Relaxed structures: amorphous Si29In17Se54

A learned potential made each cell by melting and quenching, and DFT then relaxed it at 0 K.

A cell of the glass, with its volume free (In16Se52Si28), relaxed in r2SCAN+rVV10:
96
Lattice="13.7781 0 0 0 13.7781 0 0 0 13.7781" pbc="T T T"
Si 8.415 0.007 0.24
Si 2.408 6.946 0.268
Se 8.031 7.549 0.268
Se 1.122 4.981 0.59
Si 8.776 2.286 0.693
In 0.86 10.672 0.668
In 11.968 5.152 0.828
Se 6.862 3.599 0.869
Se 10.16 10.501 1.512
Se 6.691 10.569 1.834
Se 12.276 2.79 1.862
Si 8.42 9.058 1.907
Si 8.447 12.047 2.003
Se 5.208 0.006 2.077
In 3.487 3.548 2.276
Se 1.839 0.991 2.531
Se 2.435 7.584 2.497
Si 10.103 2.496 2.595
Se 3.134 11.123 2.647
Si 0.894 5.914 2.744
Si 7.063 4.384 3.019
Se 12.583 6.704 2.984
Se 12.271 13.265 3.041
Se 5.909 6.383 3.067
Si 3.375 13.342 3.291
In 7.251 1.12 3.47
Se 9.268 4.369 3.753
Se 8.926 8.232 4.024
Si 10.459 0.682 4.051
Se 1.491 4.389 4.249
Se 13.557 9.795 4.198
Si 9.082 12.628 4.283
Si 2.031 10.252 4.444
In 13.76 1.819 4.457
Se 5.718 3.175 4.457
Si 6.886 7.539 4.774
Si 12.521 11.773 4.763
In 12.244 4.64 5.161
Se 5.77 9.499 5.166
Se 10.447 11.153 5.492
Se 3.682 13.329 5.625
Si 3.596 8.912 5.729
Se 7.321 13.058 5.683
Se 3.391 6.714 5.861
Se 10.896 1.523 6.12
Si 1.991 11.844 6.13
Se 13.748 12.873 6.423
Se 11.009 7.395 6.669
In 1.993 2.092 6.763
In 7.035 3.603 6.83
Se 7.038 6.392 6.811
In 8.506 1.198 7.243
Se 0.292 5.347 7.454
Se 4.402 3.706 7.571
Si 3.03 10.263 7.574
Si 12.505 6.753 8.259
In 8.971 7.574 8.282
In 2.732 6.188 8.356
Se 12.132 10.347 8.682
Se 4.735 11.234 8.698
Se 7.979 9.886 8.92
Se 1.937 8.877 9.123
Se 11.611 0.038 9.244
In 0.101 2.203 9.2
Se 11.243 3.318 9.345
Si 13.431 8.61 9.351
Se 1.401 12.795 9.543
Se 8.129 0.108 9.62
Si 5.882 9.515 9.734
Si 4.461 3.297 9.811
Se 5.085 7.33 9.759
Si 12.999 12.141 9.811
Si 11.516 5.458 9.915
Se 4.261 1.021 10.146
Se 2.781 4.604 10.58
Se 9.444 6.246 10.586
Si 6.518 1.19 10.736
Se 6.597 3.503 10.694
Se 13.221 5.608 11.465
In 11.28 1.291 11.606
Si 13.592 7.938 11.604
Si 4.104 8.041 11.83
Si 1.026 13.296 11.805
Se 5.581 9.857 11.984
Se 0.182 1.658 12.089
Se 13.099 11.769 12.059
In 8.962 10.223 12.199
Se 9.712 3.164 12.577
Si 1.881 8.635 12.555
Se 6.432 13.72 12.704
Se 11.902 8.892 12.84
Se 10.322 13.075 13.047
Se 2.709 12.708 13.098
In 10.364 6.809 13.166
Se 4.585 6.49 13.467
In 3.819 1.533 13.593

A cell of the glass, with its volume free (In18Se56Si30), relaxed in r2SCAN+rVV10:
104
Lattice="14.3048 0 0 0 14.3048 0 0 0 14.3048" pbc="T T T"
Se 13.143 12.464 0.007
Si 11.087 13.448 0.101
In 4.986 3.865 0.182
Si 9.597 2.132 0.311
Se 9.828 4.4 0.438
Si 9.388 11.882 0.511
Se 7.578 1.108 0.658
In 3.097 1.274 0.7
Se 13.843 3.549 0.732
Si 12.61 10.451 1.008
Se 10.414 9.9 1.095
Si 1.212 4.833 1.394
Se 11.217 0.993 1.482
In 3.405 7.975 1.522
Si 6.971 6.532 1.727
Se 7.189 8.829 1.858
Se 4.169 13.365 2.086
In 0.545 1.504 2.268
Se 7.986 12.103 2.274
Si 8.841 5.178 2.422
Se 0.561 6.792 2.466
Si 7.757 0.063 2.721
Se 5.122 5.804 2.757
Se 1.527 10.762 2.899
In 5.699 2.984 3.014
Si 13.605 10.697 3.136
Se 10.636 6.412 3.225
Se 2.208 3.835 3.313
Si 5.629 13.984 3.724
Se 8.306 3.555 3.839
Se 12.967 12.809 3.888
In 2.007 13.45 3.931
Si 1.07 5.6 4.37
In 13.357 2.466 4.526
Se 13.262 8.984 4.648
In 9.432 0.42 4.701
Se 7.7 8.064 4.865
Se 9.86 10.802 5.109
Se 6.059 12.205 5.125
Si 9.773 7.278 5.17
Si 11.051 12.728 5.2
Se 4.956 1.244 5.302
Se 2.665 6.881 5.401
Se 13.565 5.024 5.557
Si 11.219 9.091 5.74
In 1.73 9.835 5.917
Se 10.972 2.265 5.95
Se 5.954 5.108 6.218
In 7.288 0.105 6.498
In 3.854 13.106 6.774
Se 0.126 1.268 6.936
Se 9.949 5.831 6.985
In 0.502 12.664 6.992
In 6.845 7.358 7.298
Si 12.214 0.967 7.387
Se 11.649 13.029 7.434
Se 4.369 8.621 7.663
In 1.158 4.07 7.766
Si 2.872 6.486 7.789
Se 11.967 8.969 7.909
Se 0.732 7.409 8.133
Si 6.24 4.189 8.194
Se 4.485 2.728 8.486
Si 10.227 7.568 8.468
Se 8.47 8.917 8.638
Se 7.984 2.747 8.71
Se 6.248 13.739 8.863
Se 11.684 1.86 9.404
Si 6.181 1.573 9.571
Se 6.349 5.871 9.727
Si 4.117 9.408 9.815
Se 2.752 0.119 9.897
Se 5.967 10.654 9.965
Se 2.063 10.364 10.065
In 3.669 5.068 10.27
Si 0.285 6.892 10.343
Se 13.847 12.882 10.281
Se 10.691 6.416 10.431
Se 0.283 4.643 10.562
Si 12.565 0.361 10.922
Se 9.564 12.537 11.014
Si 12.526 7.499 11.274
Se 3.921 7.775 11.417
Si 1.724 8.503 11.436
Si 1.18 14.06 11.464
Se 12.458 9.77 11.615
Se 5.969 1.732 11.81
In 8.113 4.585 11.763
In 4.513 13.775 11.762
Si 6.007 11.65 12.093
In 2.422 3.173 12.221
Si 10.703 14.129 12.207
Se 14.101 1.426 12.252
Se 9.889 1.979 12.341
Se 8.476 9.221 12.422
Si 8.318 11.518 12.675
Se 2.32 13.27 13.291
Se 12.809 6.815 13.463
Si 13.404 9.033 13.592
Se 1.374 9.33 13.555
Se 6.503 6.548 13.699
Se 5.081 10.346 13.735
Si 6.818 8.833 13.922
Se 2.612 5.506 14.07

A cell of the glass, with its volume free (In16Se52Si28), relaxed in r2SCAN+rVV10:
96
Lattice="13.9969 0 0 0 13.9969 0 0 0 13.9969" pbc="T T T"
In 11.415 1.418 0.037
Se 9.723 3.566 0.15
Se 13.431 13.636 0.073
Se 9.723 9.778 0.328
Si 1.844 2.559 0.365
Se 6.72 5.534 0.37
Si 2.18 7.639 0.423
Se 13.449 10.206 0.761
Si 13.97 7.977 1.126
In 7.109 13.061 1.17
Se 3.028 13.38 1.25
Se 6.056 9.104 1.254
Se 6.512 1.858 1.44
Se 10.008 13.643 1.469
Si 5.577 6.919 1.741
Si 8.403 2.907 1.979
Se 3.311 6.48 2.004
Se 9.739 6.67 2.007
Si 7.931 5.215 2.345
Se 11.895 2.522 2.721
Se 1.744 2.771 2.652
Si 9.925 1.389 2.953
Si 2.261 0.538 3.067
Si 13.884 8.158 3.465
Se 6.401 6.196 3.773
Se 1.598 9.703 3.767
Se 11.334 11.12 3.941
Se 0.374 13.536 3.926
Si 10.003 7.6 4.052
Se 4.057 0.439 4.435
Si 11.899 8.946 4.39
Se 7.802 12.573 4.362
In 13.535 2.167 4.839
Se 8.323 9.01 4.9
Si 8.938 0.532 4.961
Se 13.905 6.39 4.965
Se 10.146 5.599 5.15
Si 9.378 11.051 5.12
Se 7.522 2.3 5.34
Se 3.754 3.903 5.716
Si 2.395 9.347 5.91
In 1.365 12.744 6.244
Si 3.549 1.781 6.255
Se 3.775 7.584 6.273
Si 12.927 8.068 6.325
Se 3.565 11.289 6.262
In 1.997 5.466 7.144
Si 9.889 13.914 7.053
Se 12.032 0.498 7.329
Si 10.024 6.114 7.33
Se 9.677 11.594 7.341
Se 1.65 1.125 7.415
Si 0.596 9.324 7.387
Si 6.982 1.908 7.516
In 6.502 10.094 7.483
In 13.248 3.212 7.644
Se 13.63 11.377 7.625
Se 5.013 0.746 7.715
Se 8.053 6.941 8.06
Se 11.728 7.412 8.16
Se 10.071 4.042 8.288
Se 6.259 3.758 8.623
Se 8.609 0.884 8.728
In 4.072 8.673 8.926
Si 8.118 4.953 9.227
Se 6.202 12.326 9.26
Se 1.23 8.476 9.395
In 0.041 5.743 9.622
In 3.514 11.502 9.569
Se 2.672 3.822 10.1
Se 5.181 6.588 10.084
In 12.495 13.687 10.234
In 0.657 1.853 10.314
In 4.94 1.704 11.002
In 0.655 11.389 11.004
Se 7.794 9.206 11.059
Si 6.941 11.341 11.112
In 11.209 4.534 11.25
Se 11.572 9.828 11.349
Se 10.924 1.629 11.445
Se 8.356 5.131 11.405
Se 2.364 0.036 11.689
Se 8.792 12.507 11.862
Si 9.473 10.345 12.139
In 8.023 2.25 12.234
Si 2.354 4.458 12.22
Se 2.35 6.804 12.224
Si 4.902 6.966 12.31
Se 5.148 11.458 12.512
Se 0.33 3.846 13.162
Si 4.893 9.244 13.223
Se 3.841 3.481 13.638
Si 11.784 9.211 13.553
Se 12.419 7.008 13.749
Si 1.539 0.351 13.764
Se 2.729 9.765 13.896

A cell of the glass, with its volume free (In18Se56Si30), relaxed in r2SCAN+rVV10:
104
Lattice="14.4589 0 0 0 14.4589 0 0 0 14.4589" pbc="T T T"
Se 3.083 4.933 0.038
In 7.719 9.697 0.004
In 0.223 10.081 0.046
Si 1.63 3.27 0.668
Se 11.708 3.529 0.803
Si 13.963 7.651 0.798
Si 11.686 8.016 1.248
Se 2.637 1.331 1.362
Si 4.226 8.939 1.456
Si 5.678 7.078 1.626
In 10.863 0.663 1.698
Se 13.227 13.765 1.666
Si 4.555 5.003 1.773
Se 5.902 3.135 1.91
Se 5.106 12.696 1.908
Se 11.65 10.231 2.047
In 8.053 13.201 2.023
Se 10.429 6.639 2.392
Se 0.327 3.651 2.497
Se 0.803 7.088 2.631
Se 7.743 10.318 2.6
Se 0.977 10.684 2.566
Si 5.439 10.563 2.722
Si 2.295 8.854 2.81
In 2.428 13.1 2.832
Si 1.247 1.612 3.165
Si 13.958 0.122 3.588
Se 8.942 3.719 3.586
Se 3.508 5.218 3.778
Se 6.636 7.222 3.758
Si 6.661 3.455 4.079
In 9.922 8.664 4.25
Se 12.333 1.399 4.648
In 9.175 0.741 4.674
Si 5.557 5.436 4.785
In 6.348 13.348 4.853
Se 2.617 1.779 5.032
Se 12.033 5.079 5.048
Se 3.074 8.745 5.011
Si 4.615 10.525 4.981
Se 0.345 13.021 5.039
Se 3.564 12.488 5.31
Se 6.393 1.737 5.484
Si 9.846 4.583 5.507
In 0.102 8.911 6.07
Se 1.009 4.943 6.193
Se 11.49 12.189 6.179
Se 8.84 6.405 6.363
Si 1.113 2.654 6.489
Si 13.377 1.887 6.64
Se 4.945 5.695 6.949
Se 8.035 10.071 6.876
Si 13.625 12.681 6.929
Si 12.228 3.878 7.01
In 11.573 7.894 7.053
Si 5.764 10.512 7.12
Se 10.085 3.05 7.207
Se 5.439 12.794 7.741
Se 8.73 14.165 7.764
Se 0.304 11.071 7.996
Si 10.423 12.648 8.141
Si 13.384 0.118 8.243
In 7.188 5.291 8.154
Se 3.961 1.513 8.299
Si 0.546 5.525 8.357
Se 4.504 9.352 8.533
Si 1.84 2.303 8.699
Se 1.01 7.669 8.678
Se 12.715 5.255 8.766
Si 9.292 10.688 8.763
Se 7.388 2.709 9.034
Si 7.174 13.221 9.173
In 3.115 11.79 9.543
Se 10.49 9.015 9.594
Se 0.631 0.593 9.712
Se 11.772 13.719 9.696
Se 1.777 4.275 9.85
Si 5.422 1.987 9.969
Se 8.165 6.18 10.38
Se 7.946 11.5 10.422
In 13.13 10.243 10.498
Se 6.267 0.001 10.894
In 6.296 8.655 10.858
In 7.343 4.032 11.453
In 1.021 8.336 11.621
Se 4.812 3.255 11.702
Se 11.724 3.794 11.775
Se 3.741 7.792 12.271
Se 5.752 10.871 13.065
Se 10.53 0.515 13.224
Se 2.281 11.117 13.209
Se 0.432 2.639 13.266
Se 12.942 11.707 13.339
Si 10.525 2.759 13.413
Se 14.199 6.158 13.493
Se 10.931 8.428 13.538
Si 13.154 4.077 13.555
Si 3.929 9.572 13.638
In 4.296 13.471 13.604
In 7.739 0.505 13.812
Se 8.359 3.409 13.773
Se 9.307 11.697 13.804
Si 11.216 10.589 14.261
Se 7.239 7.151 14.412

A cell of the glass, with its volume free (In16Se52Si28), relaxed in r2SCAN+rVV10:
96
Lattice="13.8945 0 0 0 13.8945 0 0 0 13.8945" pbc="T T T"
In 8.951 4.023 0.025
Se 4.541 2.436 0.149
Se 0.742 2.462 0.325
Si 1.707 4.611 0.413
Se 8.527 1.153 0.581
Se 11.843 6.037 0.648
Se 9.021 8.196 0.803
In 13.777 12.309 0.819
Si 9.912 10.287 1.265
Se 2.789 13.664 1.314
In 4.817 11.521 1.55
Si 13.879 5.677 1.555
Se 11.791 1.041 1.773
Se 4.433 8.273 1.762
Se 3.18 4.593 2.224
Se 8.278 11.446 2.343
In 6.113 0.48 2.397
Si 13.666 2.296 2.417
Se 0.868 7.633 2.372
Si 9.654 1.642 2.521
Se 11.878 10.146 2.467
Si 2.955 6.781 2.743
Se 9.414 3.835 3.062
Si 8.791 7.793 3.054
Se 1.532 11.093 3.279
Se 13.283 4.328 3.361
Se 7.091 6.316 3.407
Si 2.375 13.26 3.435
Si 5.452 7.891 3.779
Si 8.216 9.888 4.015
Si 0.877 1.033 4.125
Se 5.463 2.896 4.236
Se 10.645 7.038 4.18
Se 8.939 0.46 4.338
Si 11.352 9.209 4.48
Se 4.224 13.224 4.834
Se 3.732 6.926 4.91
Se 6.114 9.769 4.912
Se 12.844 0.217 5.11
In 7.992 2.785 5.063
Se 2.085 2.534 5.391
Si 0.794 10.706 5.42
Si 4.152 1.54 5.508
Se 13.273 8.896 5.64
Se 9.744 10.362 5.66
Si 0.005 12.654 6.469
Se 2.573 9.987 6.638
In 8.215 7.097 6.793
Se 0.839 5.762 7.066
Se 7.977 3.967 7.351
Se 11.695 3.073 7.484
Se 1.749 13.588 7.614
Se 5.003 1.248 7.652
Se 12.327 11.895 7.929
Se 9.487 0.549 8.242
Se 4.32 5.057 8.219
Se 10.639 7.149 8.325
Si 9.62 2.795 8.438
In 12.483 5.388 8.352
Si 2.213 11.471 8.366
Si 2.07 5.065 8.8
Se 6.148 11.068 8.77
Si 4.05 2.913 8.877
Se 13.664 8.705 9.189
Se 1.847 2.794 9.338
Si 0.084 10.936 9.289
In 12.26 0.799 9.481
Se 9.537 10.571 9.549
Se 7.107 7.528 9.728
Si 4.061 10.918 9.744
Se 3.551 8.666 9.825
Si 7.494 9.742 10.239
In 9.357 6.273 10.531
Se 9.371 3.546 10.582
In 8.538 13.156 10.654
Se 5.415 2.681 10.797
Si 1.571 6.088 10.841
Si 1.405 8.418 10.831
Se 13.243 5.324 11.01
Se 13.413 11.745 11.332
Se 2.546 0.057 11.522
In 11.349 9.912 11.504
Si 3.866 12.019 11.813
Si 4.457 1.067 12.242
In 11.458 7.183 12.154
In 5.103 7.941 12.397
Se 7.083 10.125 12.365
In 10.597 0.638 12.501
Se 5.782 13.129 12.526
Si 4.779 4.295 12.645
Si 2.935 5.792 12.731
In 11.916 3.374 13.088
Se 6.649 5.407 13.093
In 0.49 9.596 13.201
Se 3.227 10.462 13.279
Se 10.529 11.585 13.453

A cell of the glass, with its volume free (In18Se56Si30), relaxed in r2SCAN+rVV10:
104
Lattice="14.409 0 0 0 14.409 0 0 0 14.409" pbc="T T T"
Se 9.595 13.048 0.305
Se 10.543 7.6 0.415
Si 8.925 10.824 0.433
Si 7.501 2.958 0.575
Si 12.619 6.622 0.764
Se 14.118 8.355 0.936
Se 3.143 7.819 1.003
Si 14.082 14.104 1.068
Se 12.347 10.898 1.249
Se 6.811 10.77 1.277
Se 4.404 13.517 1.318
Se 9.692 3.08 1.484
Se 6.654 6.807 1.623
Si 10.526 9.559 1.574
In 7.214 0.292 1.673
Se 1.148 1.362 1.691
Se 0.943 12.287 1.684
Se 4.21 4.297 1.791
Si 11.055 12.618 2.047
Si 6.52 4.487 2.075
Si 4.485 6.537 2.286
Si 1.294 7.401 2.283
Si 2.427 13.936 2.284
Se 0.889 5.133 2.373
Se 12.328 0.029 2.558
Si 13.094 5.698 2.862
In 9.603 5.639 3.407
Se 3.055 10.485 3.643
Se 9.856 9.482 3.769
Si 9.919 11.774 3.989
In 5.948 9.447 4.134
Se 12.432 3.989 4.24
Se 7.101 4.337 4.265
Se 12.813 7.476 4.3
Se 7.818 12.59 4.368
In 6.729 1.575 4.488
Se 4.168 6.842 4.53
In 13.478 11.304 4.501
Se 2.946 14.22 4.518
In 1.714 8.232 4.734
In 3.02 4.057 4.768
In 0.531 1.512 5.264
Si 3.102 11.996 5.29
Se 9.378 1.397 5.551
Si 13.217 5.69 5.693
Se 10.842 12.308 6.02
Si 8.967 13.685 6.099
Se 0.985 5.78 6.295
Se 5.104 11.705 6.29
Se 14.2 13.301 6.603
Se 0.491 9.643 6.68
Se 7.843 8.682 6.847
Se 9.611 5.366 6.878
Si 1.42 11.742 6.924
Se 5.337 1.978 7.205
Si 11.815 5.676 7.527
Se 4.695 5.521 7.596
In 5.524 13.814 7.752
Si 9.389 7.387 7.956
Se 11.593 7.959 8.08
In 1.665 1.544 8.176
Se 8.099 13.463 8.21
In 10.339 1.888 8.499
Se 3.065 8.511 8.837
In 12.213 13.571 8.812
Se 12.619 4.173 8.927
Si 6.786 8.542 8.896
Si 4.882 7.192 9.133
Si 2.34 11.991 9.077
Si 5.852 2.76 9.317
In 0.376 6.099 9.366
Se 3.496 13.95 9.434
Se 7.915 3.749 9.504
Si 4.253 4.415 9.586
Se 6.184 10.62 9.643
Si 3.871 10.411 9.818
Se 2.152 3.726 9.963
Se 8.481 7.522 10.06
Se 13.039 11.209 10.058
Se 14.021 0.907 10.168
Si 0.653 11.834 10.803
Se 5.945 1.359 11.139
Se 4.86 6.035 11.104
In 13.124 8.238 11.088
In 9.259 12.78 11.136
Si 7.788 2.69 11.549
Si 0.449 13.977 11.799
Se 9.626 1.406 11.935
Si 3.416 10.601 12.11
Se 11.13 5.426 12.164
Se 1.175 10.091 12.298
Se 0.562 6.129 12.438
Se 2.291 0.583 12.62
Se 6.397 12.847 12.578
Se 8.592 9.933 12.748
Se 4.965 9.135 12.993
Se 7.485 4.341 13.075
In 2.073 3.761 13.208
In 3.75 12.939 13.226
Si 13.097 5.283 13.308
Si 6.531 10.744 13.376
Se 13.139 13.926 13.416
In 10.754 3.21 13.519
Se 13.362 3.109 13.936
